Relaxed crystal structures

RbBa2As5 (Cmc21), relaxed in r2SCAN+rVV10:
{"group": "Cmc2_1", "cell": {"a": 7.881, "b": 10.504, "c": 11.793}, "sites": [["Rb", "4a", 0, 0.2432, 0], ["Ba", "4a", 0, 0.1474, 0.3775], ["Ba", "4a", 0, 0.4033, 0.6802], ["As", "4a", 0, 0.056, 0.6567], ["As", "8b", 0.1605, 0.4474, 0.4149], ["As", "8b", 0.2472, 0.3431, 0.2352]]}

KBa2As5 (Cmc21), relaxed in r2SCAN+rVV10:
{"group": "Cmc2_1", "cell": {"a": 7.833, "b": 10.432, "c": 11.708}, "sites": [["K", "4a", 0, 0.245, 0], ["Ba", "4a", 0, 0.1481, 0.3748], ["Ba", "4a", 0, 0.4022, 0.6786], ["As", "4a", 0, 0.0524, 0.652], ["As", "8b", 0.1627, 0.4482, 0.4149], ["As", "8b", 0.2485, 0.3445, 0.2332]]}

CsBa2As5 (Cmc21), relaxed in r2SCAN+rVV10:
{"group": "Cmc2_1", "cell": {"a": 7.956, "b": 10.599, "c": 11.918}, "sites": [["Cs", "4a", 0, 0.2407, 0], ["Ba", "4a", 0, 0.1469, 0.3811], ["Ba", "4a", 0, 0.4037, 0.6823], ["As", "4a", 0, 0.0603, 0.663], ["As", "8b", 0.1574, 0.4463, 0.4142], ["As", "8b", 0.2446, 0.3422, 0.237]]}

RbBa2Sb5 (Cmc21), relaxed in r2SCAN+rVV10:
{"group": "Cmc2_1", "cell": {"a": 8.68, "b": 11.141, "c": 12.495}, "sites": [["Rb", "4a", 0, 0.2435, 0], ["Ba", "4a", 0, 0.1522, 0.3841], ["Ba", "4a", 0, 0.4001, 0.6949], ["Sb", "4a", 0, 0.0414, 0.6541], ["Sb", "8b", 0.1688, 0.4529, 0.4344], ["Sb", "8b", 0.2378, 0.3403, 0.2341]]}

RbSr2As5 (Cmc21), relaxed in r2SCAN+rVV10:
{"group": "Cmc2_1", "cell": {"a": 7.776, "b": 10.111, "c": 11.351}, "sites": [["Rb", "4a", 0, 0.2405, 0], ["Sr", "4a", 0, 0.1485, 0.3826], ["Sr", "4a", 0, 0.4046, 0.6884], ["As", "4a", 0, 0.0549, 0.6601], ["As", "8b", 0.1627, 0.4479, 0.4231], ["As", "8b", 0.2412, 0.3389, 0.2341]]}

RbCa2As5 (Cmc21), relaxed in r2SCAN+rVV10:
{"group": "Cmc2_1", "cell": {"a": 7.7, "b": 9.735, "c": 10.957}, "sites": [["Rb", "4a", 0, 0.2373, 0], ["Ca", "4a", 0, 0.1513, 0.3913], ["Ca", "4a", 0, 0.4102, 0.697], ["As", "4a", 0, 0.0552, 0.6675], ["As", "8b", 0.1632, 0.4479, 0.432], ["As", "8b", 0.2371, 0.332, 0.2362]]}

RbBa2Bi5 (Cmc21), relaxed in r2SCAN+rVV10:
{"group": "Cmc2_1", "cell": {"a": 8.947, "b": 11.355, "c": 12.54}, "sites": [["Rb", "4a", 0, 0.2402, 0], ["Ba", "4a", 0, 0.1609, 0.4009], ["Ba", "4a", 0, 0.395, 0.712], ["Bi", "4a", 0, 0.0279, 0.6656], ["Bi", "8b", 0.174, 0.4592, 0.4527], ["Bi", "8b", 0.228, 0.3414, 0.2365]]}
